Relaxed structures: I41/a NbO2(100) on I41/amd ZrSiO4(100)

1 cell of NbO2(100) on 2 of ZrSiO4(100), with [001] along [001]; the film is strained by +0.1% and −3.5% in the plane and +0.9% along its normal. The learned potential PET-MAD placed the film on the substrate, for up to three pairs of terminations. DFT then relaxed up to 6 Å on each side of the interface, with the rest of the substrate held and the rest of the film rigid, and the same atoms of each slab alone.

The interface (64 Nb, 224 O, 24 Si and 24 Zr atoms), relaxed in r2SCAN+rVV10:
336
Lattice="5.9897 0 0 0 13.211 0 0 0 60.48" pbc="T T F"
O 4.749 3.301 6.868
O 5.731 6.604 6.866
O 4.749 9.906 6.868
O 5.731 13.209 6.866
O 3.387 1.187 7.912
O 1.107 2.111 7.91
Si 5.958 3.301 7.925
O 1.106 4.492 7.909
O 3.385 5.413 7.909
Si 4.524 6.603 7.926
O 3.387 7.793 7.912
O 1.107 8.716 7.91
Si 5.958 9.906 7.925
O 1.106 11.097 7.909
O 3.385 12.019 7.909
Si 4.524 13.208 7.926
Zr 3.065 3.301 8.087
Zr 1.425 6.603 8.086
Zr 3.065 9.906 8.087
Zr 1.425 13.209 8.086
O 4.981 3.302 9.274
O 5.503 6.604 9.273
O 4.981 9.907 9.274
O 5.503 13.209 9.273
O 1.899 -0.001 10.124
O 2.592 3.302 10.123
O 1.899 6.604 10.124
O 2.592 9.908 10.123
Si 2.987 -0.001 11.34
Zr 5.971 0 11.337
O 4.055 1.22 11.344
O 0.436 2.082 11.344
Si 1.505 3.302 11.341
Zr 4.512 3.303 11.337
O 0.436 4.522 11.345
O 4.056 5.385 11.345
Si 2.987 6.604 11.34
Zr 5.971 6.605 11.337
O 4.055 7.825 11.344
O 0.436 8.687 11.344
Si 1.505 9.907 11.341
Zr 4.512 9.908 11.337
O 0.436 11.127 11.345
O 4.056 11.99 11.345
O 1.922 0 12.559
O 2.571 3.303 12.559
O 1.922 6.606 12.559
O 2.571 9.908 12.559
O 5.565 0 13.425
O 4.917 3.303 13.425
O 5.565 6.606 13.425
O 4.917 9.908 13.425
Zr 1.497 0 14.643
Si 4.492 0 14.643
O 3.419 1.218 14.643
O 1.073 2.085 14.643
Si 0 3.303 14.643
Zr 2.995 3.303 14.643
O 1.073 4.521 14.643
O 3.419 5.387 14.643
Zr 1.497 6.606 14.643
Si 4.492 6.606 14.643
O 3.419 7.824 14.643
O 1.073 8.69 14.643
Si 0 9.908 14.643
Zr 2.995 9.908 14.643
O 1.073 11.126 14.643
O 3.419 11.993 14.643
O 5.565 0 15.862
O 4.917 3.303 15.862
O 5.565 6.606 15.862
O 4.917 9.908 15.862
O 1.922 0 16.728
O 2.571 3.303 16.728
O 1.922 6.606 16.728
O 2.571 9.908 16.728
Zr 0 0 17.946
Si 2.995 0 17.946
O 4.068 1.218 17.946
O 0.424 2.085 17.946
Si 1.497 3.303 17.946
Zr 4.492 3.303 17.946
O 0.424 4.521 17.946
O 4.068 5.387 17.946
Zr 0 6.606 17.946
Si 2.995 6.606 17.946
O 4.068 7.824 17.946
O 0.424 8.69 17.946
Si 1.497 9.908 17.946
Zr 4.492 9.908 17.946
O 0.424 11.126 17.946
O 4.068 11.993 17.946
O 1.922 0 19.164
O 2.571 3.303 19.164
O 1.922 6.606 19.164
O 2.571 9.908 19.164
O 5.565 0 20.031
O 4.917 3.303 20.031
O 5.565 6.606 20.031
O 4.917 9.908 20.031
Si 4.49 0.003 21.246
O 3.414 1.218 21.25
O 3.418 5.39 21.241
Zr 1.519 6.603 21.24
Si 4.487 6.604 21.231
O 1.06 8.673 21.236
Si 0.001 9.905 21.245
Zr 2.998 9.918 21.239
O 1.065 11.128 21.23
O 3.419 11.997 21.245
Zr 1.497 0.001 21.258
O 1.061 2.088 21.26
Zr 2.993 3.296 21.254
Si 5.974 3.307 21.267
O 1.057 4.532 21.254
O 3.422 7.82 21.25
O 5.555 0.005 22.471
O 4.896 3.32 22.482
O 5.558 6.598 22.467
O 4.919 9.902 22.465
O 2.538 3.34 23.308
O 2.527 9.902 23.252
O 1.953 6.585 23.367
O 1.939 13.188 23.353
Zr 0.002 0.018 24.547
O 0.4 2.092 24.507
Si 1.452 3.327 24.515
Zr 5.967 6.611 24.465
O 0.425 8.676 24.521
Si 1.491 9.911 24.51
O 0.407 11.121 24.544
O 4.011 1.223 24.639
Zr 4.453 3.295 24.646
O 0.359 4.531 24.579
Zr 4.533 9.927 24.569
Si 2.959 13.198 24.624
Si 2.946 6.616 24.663
O 4.074 7.805 24.68
O 4.094 12.027 24.66
O 4.079 5.441 24.76
O 2.728 9.951 25.553
O 2.556 3.447 25.684
O 1.763 6.615 25.803
O 1.784 13.148 25.767
O 4.71 3.076 26.727
O 4.645 9.907 26.805
O 1.065 9.769 26.942
O 1.201 2.162 27.185
Nb 2.842 9.866 27.622
Nb 2.939 2.984 27.697
Nb 1.323 0.177 27.842
O 3.248 1.026 27.808
O 3.027 4.974 27.789
O 3.092 7.913 27.88
O 2.82 11.838 27.88
O 5.982 5.08 27.982
Nb 1.641 6.433 27.975
O 5.89 7.682 27.986
O 0.089 11.774 28.193
Nb 4.321 6.392 28.343
Nb 5.921 9.594 28.422
Nb 4.468 12.784 28.417
Nb 5.945 3.129 28.451
O 5.693 1.13 28.704
O 4.175 3.21 29.322
O 4.23 10.054 29.317
O 1.669 3.195 29.416
O 1.59 9.689 29.39
O 1.44 6.527 29.929
O 1.494 13.168 29.942
O 4.392 6.408 30.154
O 4.358 12.912 30.266
O 5.779 8.579 31.136
Nb 4.587 3.26 31.297
O 3.096 8.364 31.385
Nb 4.224 9.929 31.381
O 5.931 11.067 31.406
Nb 2.752 0.075 31.543
O 5.743 1.688 31.506
O 2.987 1.945 31.457
Nb 1.274 3.167 31.484
O 2.912 4.535 31.489
O 5.913 4.745 31.485
Nb 2.708 6.433 31.549
Nb 0.117 6.647 31.524
O 2.775 11.229 31.475
Nb 0.166 13.059 31.518
Nb 1.471 9.684 31.59
O 4.413 6.517 32.922
O 4.424 13.114 32.921
O 1.401 6.481 33.062
O 1.452 13.092 33.061
O 4.394 3.16 33.346
O 4.448 9.773 33.344
O 1.422 3.153 33.487
O 1.427 9.75 33.485
Nb 4.26 6.49 34.838
Nb 4.583 13.074 34.837
O 2.877 1.118 34.94
Nb 3.098 3.004 34.869
Nb 5.717 3.259 34.876
O 2.879 4.972 34.93
O 5.926 5.156 34.941
O 5.975 7.724 34.945
Nb 5.74 9.61 34.87
Nb 3.123 9.859 34.876
O 5.988 11.573 34.93
O 2.911 11.758 34.943
O 0.056 1.334 34.956
O 2.778 7.942 34.961
Nb 1.561 6.421 35.168
Nb 1.294 13.034 35.167
O 1.438 3.177 36.255
O 1.411 9.778 36.258
O 4.369 3.134 36.449
O 4.471 9.747 36.449
O 4.47 6.518 36.867
O 4.371 13.117 36.865
O 1.414 6.479 37.058
O 1.437 13.088 37.055
Nb 1.292 3.219 38.146
Nb 1.558 9.819 38.146
Nb 3.103 0.038 38.444
O 0.053 1.711 38.355
O 2.876 1.923 38.372
O 2.907 4.492 38.37
O 5.986 4.683 38.38
Nb 3.12 6.388 38.437
Nb 5.74 6.645 38.444
O 2.814 8.317 38.358
O 5.957 8.533 38.376
O 5.939 11.1 38.37
O 2.834 11.294 38.385
Nb 5.722 12.996 38.437
Nb 4.583 3.179 38.475
Nb 4.255 9.802 38.476
O 1.429 6.509 39.827
O 1.419 13.123 39.829
O 4.447 6.487 39.967
O 4.396 13.086 39.969
O 1.453 3.168 40.251
O 1.399 9.766 40.253
O 4.422 3.145 40.392
O 4.417 9.758 40.394
Nb 1.589 6.468 41.744
Nb 1.265 13.095 41.744
Nb 2.745 3.004 41.776
Nb 0.128 3.254 41.783
O 2.993 4.967 41.837
O 5.906 5.153 41.85
O 5.871 7.724 41.846
Nb 0.103 9.61 41.776
Nb 2.723 9.865 41.783
O 5.874 11.578 41.837
O 2.931 11.761 41.848
O 2.98 1.119 41.851
O 5.773 1.337 41.868
O 3.05 7.939 41.863
Nb 4.288 6.429 42.073
Nb 4.556 13.027 42.074
O 4.406 3.172 43.164
O 4.433 9.783 43.162
O 1.477 3.142 43.356
O 1.374 9.74 43.355
O 1.376 6.511 43.772
O 1.476 13.123 43.773
O 4.432 6.482 43.962
O 4.409 13.085 43.965
Nb 4.553 3.213 45.052
Nb 4.287 9.824 45.053
O 5.809 1.711 45.265
O 2.962 1.927 45.283
O 2.945 4.495 45.277
O 5.829 4.688 45.291
Nb 2.728 6.391 45.344
O 3.048 8.316 45.261
O 5.871 8.529 45.278
O 5.902 11.098 45.277
O 2.991 11.288 45.286
Nb 0.126 12.994 45.344
Nb 2.745 0.04 45.35
Nb 1.26 3.196 45.382
Nb 0.108 6.644 45.351
Nb 1.588 9.784 45.382
O 4.413 6.517 46.735
O 4.424 13.114 46.734
O 1.401 6.481 46.875
O 1.452 13.092 46.874
O 4.394 3.16 47.16
O 4.448 9.773 47.157
O 1.422 3.153 47.3
O 1.427 9.75 47.298
Nb 3.084 2.982 48.611
Nb 5.716 3.222 48.649
Nb 5.754 9.586 48.611
Nb 3.123 9.82 48.646
Nb 4.289 6.504 48.661
Nb 4.55 13.095 48.664
O 2.954 4.955 48.764
O 5.9 11.555 48.771
O 2.957 11.757 48.85
O 2.86 1.09 48.946
O 5.878 5.157 48.851
Nb 1.587 6.378 48.947
O 5.986 7.695 48.947
Nb 1.264 12.99 48.942
O 0.059 1.326 48.956
O 2.775 7.932 48.951
O 1.45 3.25 50.035
O 1.407 9.851 50.042
O 4.332 3.171 50.212
O 4.498 9.77 50.212
O 1.437 6.295 50.967
O 4.383 6.388 50.967
O 1.413 12.904 50.963
O 4.456 12.986 50.966
Nb 1.363 3.142 51.851
Nb 1.496 9.745 51.856
Nb 4.515 3.109 52.053
Nb 4.341 9.713 52.057
O 2.865 1.83 52.314
Nb 5.846 6.447 52.35
O 5.987 8.432 52.318
O 0.006 1.768 52.411
O 2.859 8.375 52.418
Nb 2.962 13.052 52.362
Nb 2.886 6.331 52.501
Nb 5.92 12.935 52.482
O 2.893 4.334 52.555
O 5.969 4.42 52.598
O 5.955 10.939 52.562
O 2.884 11.02 52.604
O 1.377 6.454 53.591
O 4.417 6.459 53.624
O 1.458 13.058 53.582
O 4.413 13.071 53.622

The strained slab of I41/a NbO2(100) alone (64 Nb and 128 O atoms), relaxed in r2SCAN+rVV10:
192
Lattice="5.9897 0 0 0 13.211 0 0 0 40.32" pbc="T T F"
O 4.228 3.205 6.628
O 4.604 9.813 6.64
O 1.309 3.226 6.667
O 1.537 9.834 6.67
Nb 5.673 3.318 7.709
Nb 3.152 9.923 7.721
O 2.946 1.17 7.848
O 5.892 1.304 7.805
O 2.975 5.128 7.82
O 5.91 5.279 7.822
O 5.897 7.772 7.848
O 2.949 7.905 7.803
O 5.868 11.736 7.827
O 2.932 11.887 7.829
Nb 2.667 3.122 7.946
Nb 0.174 9.726 7.947
Nb 1.548 6.515 8.168
Nb 1.304 13.125 8.17
Nb 4.319 6.52 8.356
Nb 4.524 13.129 8.358
O 4.388 3.196 9.291
O 4.459 9.801 9.294
O 1.355 3.241 9.363
O 1.509 9.841 9.352
O 1.417 6.508 10.021
O 1.438 13.123 10.022
O 4.414 6.535 10.166
O 4.434 13.147 10.169
Nb 4.547 3.18 11.318
Nb 4.299 9.788 11.322
O 5.882 1.723 11.44
O 2.903 1.931 11.416
O 2.959 4.479 11.43
O 5.764 4.696 11.428
O 2.97 8.326 11.43
O 5.943 8.533 11.413
O 5.894 11.084 11.423
O 3.073 11.301 11.414
Nb 1.282 3.247 11.601
Nb 2.729 6.393 11.625
Nb 0.111 6.602 11.617
Nb 1.576 9.844 11.605
Nb 0.127 12.999 11.627
Nb 2.747 13.209 11.616
O 4.417 6.554 12.972
O 4.428 13.151 12.97
O 1.405 6.517 13.112
O 1.456 13.129 13.11
O 4.397 3.197 13.396
O 4.451 9.81 13.394
O 1.425 3.189 13.536
O 1.431 9.787 13.535
Nb 3.101 3.041 14.919
Nb 5.721 3.296 14.926
Nb 4.263 6.526 14.887
Nb 5.743 9.646 14.919
Nb 3.126 9.896 14.925
Nb 4.587 13.11 14.886
O 2.88 1.155 14.989
O 0.059 1.371 15.006
O 2.883 5.009 14.98
O 5.929 5.192 14.991
O 5.978 7.761 14.994
O 2.781 7.979 15.011
O 0.002 11.609 14.98
O 2.914 11.795 14.992
Nb 1.564 6.458 15.217
Nb 1.297 13.071 15.216
O 1.441 3.214 16.305
O 1.415 9.815 16.307
O 4.372 3.171 16.498
O 4.475 9.784 16.499
O 4.474 6.554 16.916
O 4.374 13.153 16.915
O 1.417 6.516 17.108
O 1.441 13.124 17.105
Nb 1.295 3.255 18.195
Nb 1.562 9.855 18.195
O 0.057 1.747 18.404
O 2.88 1.96 18.421
O 2.911 4.529 18.42
O 0 4.719 18.429
O 2.817 8.353 18.408
O 5.96 8.569 18.425
O 5.943 11.137 18.42
O 2.837 11.33 18.434
Nb 3.107 0.075 18.494
Nb 4.586 3.215 18.525
Nb 3.124 6.425 18.486
Nb 5.743 6.682 18.493
Nb 4.258 9.838 18.525
Nb 5.726 13.033 18.487
O 1.433 6.546 19.877
O 1.422 13.159 19.878
O 4.451 6.523 20.017
O 4.399 13.123 20.018
O 1.457 3.204 20.3
O 1.402 9.802 20.302
O 4.425 3.182 20.441
O 4.42 9.795 20.443
Nb 2.748 3.041 21.826
Nb 0.131 3.29 21.832
Nb 1.592 6.505 21.793
Nb 0.107 9.647 21.825
Nb 2.726 9.901 21.832
Nb 1.268 13.132 21.794
O 2.983 1.156 21.901
O 5.776 1.373 21.917
O 2.996 5.004 21.886
O 5.909 5.189 21.899
O 5.875 7.76 21.896
O 3.054 7.976 21.912
O 5.878 11.614 21.887
O 2.934 11.798 21.897
Nb 4.292 6.465 22.123
Nb 4.559 13.063 22.124
O 4.409 3.209 23.214
O 4.436 9.82 23.211
O 1.48 3.179 23.405
O 1.377 9.776 23.405
O 1.379 6.548 23.822
O 1.479 13.16 23.823
O 4.436 6.519 24.011
O 4.412 13.121 24.014
Nb 4.556 3.25 25.102
Nb 4.29 9.861 25.102
O 5.812 1.748 25.314
O 2.966 1.964 25.332
O 2.948 4.531 25.326
O 5.832 4.725 25.341
O 3.052 8.353 25.311
O 5.874 8.565 25.328
O 5.905 11.135 25.326
O 2.995 11.325 25.336
Nb 2.748 0.076 25.4
Nb 1.263 3.233 25.432
Nb 2.731 6.427 25.393
Nb 0.112 6.68 25.4
Nb 1.591 9.82 25.432
Nb 0.129 13.03 25.393
O 4.417 6.554 26.785
O 4.428 13.151 26.783
O 1.405 6.517 26.925
O 1.456 13.129 26.923
O 4.397 3.197 27.209
O 4.451 9.81 27.207
O 1.425 3.189 27.35
O 1.431 9.787 27.348
Nb 3.088 3.018 28.66
Nb 5.72 3.258 28.698
Nb 4.293 6.54 28.711
Nb 5.758 9.622 28.66
Nb 3.126 9.857 28.695
Nb 4.553 13.132 28.713
O 2.958 4.991 28.814
O 5.903 11.592 28.82
O 5.882 5.193 28.901
O 2.96 11.794 28.899
O 2.863 1.126 28.995
O 0.062 1.363 29.006
Nb 1.59 6.414 28.997
O 0 7.731 28.996
O 2.778 7.968 29
Nb 1.267 13.026 28.991
O 1.454 3.286 30.085
O 1.41 9.888 30.091
O 4.335 3.208 30.261
O 4.501 9.807 30.262
O 1.44 6.332 31.017
O 4.387 6.425 31.017
O 1.416 12.941 31.012
O 4.459 13.023 31.016
Nb 1.366 3.179 31.9
Nb 1.5 9.782 31.906
Nb 4.519 3.146 32.102
Nb 4.344 9.75 32.106
O 2.868 1.866 32.364
Nb 5.849 6.483 32.399
O 0 8.468 32.367
Nb 2.965 13.088 32.411
O 0.009 1.805 32.46
O 2.862 8.411 32.467
Nb 5.924 12.972 32.531
O 2.896 4.37 32.604
O 5.972 4.456 32.648
Nb 2.889 6.367 32.551
O 5.958 10.975 32.611
O 2.887 11.056 32.653
O 1.381 6.491 33.641
O 1.461 13.095 33.631
O 4.42 6.496 33.674
O 4.416 13.108 33.672

The interface (64 Nb, 224 O, 24 Si and 24 Zr atoms), relaxed in r2SCAN+rVV10:
336
Lattice="5.9897 0 0 0 13.211 0 0 0 60.48" pbc="T T F"
O 4.749 3.301 6.844
O 5.731 6.604 6.843
O 4.749 9.906 6.844
O 5.731 13.209 6.843
O 3.387 1.187 7.889
O 1.107 2.111 7.887
Si 5.958 3.301 7.902
O 1.106 4.492 7.886
O 3.385 5.413 7.886
Si 4.524 6.603 7.902
O 3.387 7.793 7.889
O 1.107 8.716 7.887
Si 5.958 9.906 7.902
O 1.106 11.097 7.886
O 3.385 12.019 7.886
Si 4.524 13.208 7.902
Zr 3.065 3.301 8.064
Zr 1.425 6.603 8.063
Zr 3.065 9.906 8.064
Zr 1.425 13.209 8.063
O 5.503 6.604 9.25
O 5.503 13.209 9.25
O 4.981 3.302 9.25
O 4.981 9.907 9.25
O 1.899 -0.001 10.101
O 2.592 3.302 10.1
O 1.899 6.604 10.101
O 2.592 9.908 10.1
Si 2.987 -0.001 11.317
Zr 5.971 0 11.314
O 4.055 1.22 11.321
O 0.436 2.082 11.321
Si 1.505 3.302 11.317
Zr 4.512 3.303 11.314
O 0.436 4.522 11.322
O 4.056 5.385 11.322
Si 2.987 6.604 11.317
Zr 5.971 6.605 11.314
O 4.055 7.825 11.321
O 0.436 8.687 11.321
Si 1.505 9.907 11.317
Zr 4.512 9.908 11.314
O 0.436 11.127 11.322
O 4.056 11.99 11.322
O 1.922 0 12.536
O 2.571 3.303 12.536
O 1.922 6.606 12.536
O 2.571 9.908 12.536
O 5.565 0 13.402
O 4.917 3.303 13.402
O 5.565 6.606 13.402
O 4.917 9.908 13.402
Zr 1.497 0 14.62
Si 4.492 0 14.62
O 3.419 1.218 14.62
O 1.073 2.085 14.62
Si 0 3.303 14.62
Zr 2.995 3.303 14.62
O 1.073 4.521 14.62
O 3.419 5.387 14.62
Zr 1.497 6.606 14.62
Si 4.492 6.606 14.62
O 3.419 7.824 14.62
O 1.073 8.69 14.62
Si 0 9.908 14.62
Zr 2.995 9.908 14.62
O 1.073 11.126 14.62
O 3.419 11.993 14.62
O 5.565 0 15.838
O 4.917 3.303 15.838
O 5.565 6.606 15.838
O 4.917 9.908 15.838
O 1.922 0 16.705
O 2.571 3.303 16.705
O 1.922 6.606 16.705
O 2.571 9.908 16.705
Zr 0 0 17.923
Si 2.995 0 17.923
O 4.068 1.218 17.923
O 0.424 2.085 17.923
Si 1.497 3.303 17.923
Zr 4.492 3.303 17.923
O 0.424 4.521 17.923
O 4.068 5.387 17.923
Zr 0 6.606 17.923
Si 2.995 6.606 17.923
O 4.068 7.824 17.923
O 0.424 8.69 17.923
Si 1.497 9.908 17.923
Zr 4.492 9.908 17.923
O 0.424 11.126 17.923
O 4.068 11.993 17.923
O 1.922 0 19.141
O 2.571 3.303 19.141
O 1.922 6.606 19.141
O 2.571 9.908 19.141
O 5.565 0 20.007
O 4.917 3.303 20.007
O 5.565 6.606 20.007
O 4.917 9.908 20.007
Zr 1.507 0.001 21.217
O 3.417 1.213 21.213
O 1.058 2.075 21.209
Zr 2.997 3.302 21.226
Si 5.985 3.304 21.23
O 1.059 4.533 21.215
O 3.42 5.393 21.228
Zr 1.513 6.605 21.223
Si 4.488 6.608 21.213
O 3.416 7.821 21.223
O 1.055 8.684 21.238
Zr 2.983 9.907 21.242
Si 5.967 9.907 21.249
O 1.053 11.129 21.242
O 3.412 11.991 21.218
Si 4.478 13.207 21.201
O 4.912 3.3 22.447
O 5.561 6.612 22.444
O 5.551 13.204 22.43
O 4.88 9.902 22.457
O 2.517 3.289 23.232
O 1.933 0.017 23.315
O 1.949 6.622 23.345
O 2.516 9.892 23.305
Zr 5.945 13.181 24.426
O 0.389 2.076 24.522
Si 1.484 3.282 24.494
O 0.431 4.527 24.494
Zr 5.977 6.593 24.454
Si 1.442 9.88 24.537
O 0.375 11.117 24.514
Si 2.913 0.009 24.626
Zr 4.527 3.289 24.588
O 4.072 5.393 24.635
Si 2.949 6.582 24.636
O 0.343 8.675 24.553
Zr 4.404 9.889 24.625
O 4.086 1.158 24.665
O 4.079 7.757 24.718
O 4.002 12.004 24.654
O 2.712 3.206 25.539
O 1.698 0.044 25.722
O 2.537 9.742 25.705
O 1.787 6.577 25.787
O 4.721 10.1 26.666
O 4.663 3.397 26.764
O 1.081 3.564 26.965
O 1.346 11.187 27.201
Nb 2.847 3.365 27.622
O 2.852 1.37 27.666
O 0.118 1.436 27.943
O 0.038 8.12 27.91
O 3.026 8.274 27.918
Nb 2.963 10.232 27.884
Nb 1.442 13.053 27.929
O 3.171 5.268 27.968
Nb 1.699 6.763 27.968
O 5.913 5.538 28.074
O 3.251 12.277 28.106
O 5.607 12.299 28.135
Nb 5.984 10.073 28.179
Nb 5.896 3.631 28.447
Nb 4.349 6.841 28.392
Nb 4.455 0.627 28.565
O 4.304 2.752 29.207
O 1.621 3.409 29.371
O 4.49 9.989 29.444
O 1.628 10.216 29.55
O 1.492 0.008 29.904
O 1.485 6.732 29.934
O 4.366 6.85 30.225
O 4.453 0.139 30.316
O 5.701 4.593 30.849
O 0.046 1.952 31.372
Nb 1.367 3.496 31.49
Nb 0.145 6.537 31.503
O 0.036 8.633 31.519
Nb 1.456 10.207 31.49
O 5.745 11.231 31.537
Nb 2.759 0.005 31.561
O 2.937 2.019 31.603
O 3.097 4.621 31.569
Nb 2.694 6.548 31.552
O 2.876 8.64 31.585
O 3.183 11.252 31.602
Nb 0.2 13.172 31.571
Nb 4.444 9.749 31.846
Nb 4.545 3.266 31.872
O 4.455 0.07 32.927
O 4.482 6.681 32.925
O 1.526 0.04 33.119
O 1.423 6.638 33.118
O 1.425 3.409 33.535
O 1.524 10.021 33.536
O 4.481 3.38 33.725
O 4.458 9.982 33.728
Nb 4.602 0.111 34.815
Nb 4.335 6.722 34.816
O 2.993 1.393 35.04
O 3.097 5.214 35.024
O 5.92 5.426 35.041
O 5.951 7.996 35.04
O 3.04 8.186 35.049
O 5.858 11.82 35.028
O 3.011 12.036 35.046
Nb 1.309 0.094 35.145
O 5.878 1.586 35.055
Nb 2.776 3.288 35.107
Nb 0.157 3.542 35.114
Nb 1.637 6.682 35.145
Nb 0.174 9.891 35.107
Nb 2.794 10.149 35.113
O 4.462 3.415 36.498
O 4.473 10.012 36.497
O 1.45 3.379 36.638
O 1.501 9.99 36.637
O 4.442 0.058 36.923
O 4.497 6.671 36.92
O 1.471 0.051 37.063
O 1.476 6.648 37.062
Nb 4.309 3.388 38.414
Nb 5.789 6.508 38.446
Nb 4.632 9.972 38.413
Nb 3.147 13.113 38.446
Nb 5.766 0.157 38.452
O 2.928 1.87 38.507
O 5.975 2.054 38.517
O 0.034 4.623 38.521
O 2.826 4.84 38.538
Nb 3.171 6.757 38.452
O 0.047 8.471 38.506
O 2.96 8.656 38.519
O 2.926 11.227 38.516
O 0.104 11.443 38.532
Nb 1.61 3.319 38.744
Nb 1.342 9.932 38.743
O 1.487 0.075 39.831
O 1.46 6.676 39.834
O 4.418 0.032 40.025
O 4.52 6.645 40.026
O 4.519 3.416 40.443
O 4.42 10.015 40.442
O 1.463 3.377 40.635
O 1.486 9.986 40.632
Nb 1.341 0.117 41.722
Nb 1.607 6.717 41.722
O 2.956 1.391 41.946
O 2.863 5.215 41.934
O 5.988 7.998 41.947
O 0.102 11.819 41.931
O 2.925 12.032 41.948
O 0.045 1.581 41.956
Nb 3.169 3.286 42.013
Nb 5.789 3.543 42.02
O 0.016 5.431 41.952
O 2.883 8.192 41.961
Nb 5.771 9.894 42.014
Nb 3.152 10.147 42.02
Nb 4.632 0.076 42.052
Nb 4.304 6.699 42.052
O 1.478 3.407 43.404
O 1.467 10.021 43.405
O 4.496 3.384 43.544
O 4.445 9.984 43.545
O 1.502 0.066 43.827
O 1.448 6.664 43.829
O 4.471 0.043 43.968
O 4.466 6.656 43.97
Nb 1.637 3.366 45.32
Nb 1.314 9.993 45.321
Nb 0.177 0.152 45.359
O 3.042 1.865 45.413
O 5.955 2.051 45.426
O 5.92 4.622 45.422
O 3.099 4.837 45.439
Nb 0.152 6.508 45.352
Nb 2.772 6.763 45.359
O 5.923 8.476 45.413
O 2.98 8.659 45.424
O 3.029 11.228 45.428
O 5.821 11.446 45.444
Nb 2.794 13.113 45.353
Nb 4.337 3.327 45.65
Nb 4.605 9.925 45.651
O 4.455 0.07 46.741
O 4.482 6.681 46.738
O 1.526 0.04 46.932
O 1.423 6.638 46.931
O 1.425 3.409 47.348
O 1.524 10.021 47.349
O 4.481 3.38 47.538
O 4.458 9.982 47.541
Nb 4.568 0.189 48.634
Nb 4.368 6.798 48.633
Nb 0.14 3.588 48.834
Nb 2.808 10.189 48.839
Nb 1.298 0.048 48.93
Nb 2.76 3.378 48.887
O 3.207 5.268 48.937
Nb 1.645 6.643 48.93
Nb 0.187 9.98 48.878
O 5.736 11.871 48.941
O 2.942 1.421 48.988
O 5.941 1.59 49.008
O 5.87 5.495 48.979
O 0.008 8.024 48.985
O 2.984 8.191 49.015
O 3.063 12.099 48.984
O 4.48 3.4 50.232
O 4.466 10.003 50.239
O 1.353 3.479 50.43
O 1.572 10.08 50.43
O 1.512 6.599 51.029
O 1.437 13.208 51.025
O 4.484 0.082 51.113
O 4.454 6.693 51.106
Nb 4.391 3.341 52.048
Nb 4.553 9.946 52.056
Nb 1.59 3.351 52.272
Nb 1.374 9.963 52.278
Nb 5.987 6.565 52.393
Nb 2.925 13.169 52.393
Nb 5.879 0.107 52.627
O 5.936 2.098 52.615
O 5.916 4.6 52.602
Nb 3.031 6.713 52.62
O 3.005 8.704 52.62
O 3.031 11.206 52.615
O 3.028 1.987 52.65
O 5.926 8.6 52.655
O 3.045 4.654 52.773
O 5.897 11.26 52.775
O 4.406 0.046 53.728
O 1.475 0.057 53.673
O 1.464 6.657 53.673
O 4.523 6.654 53.718
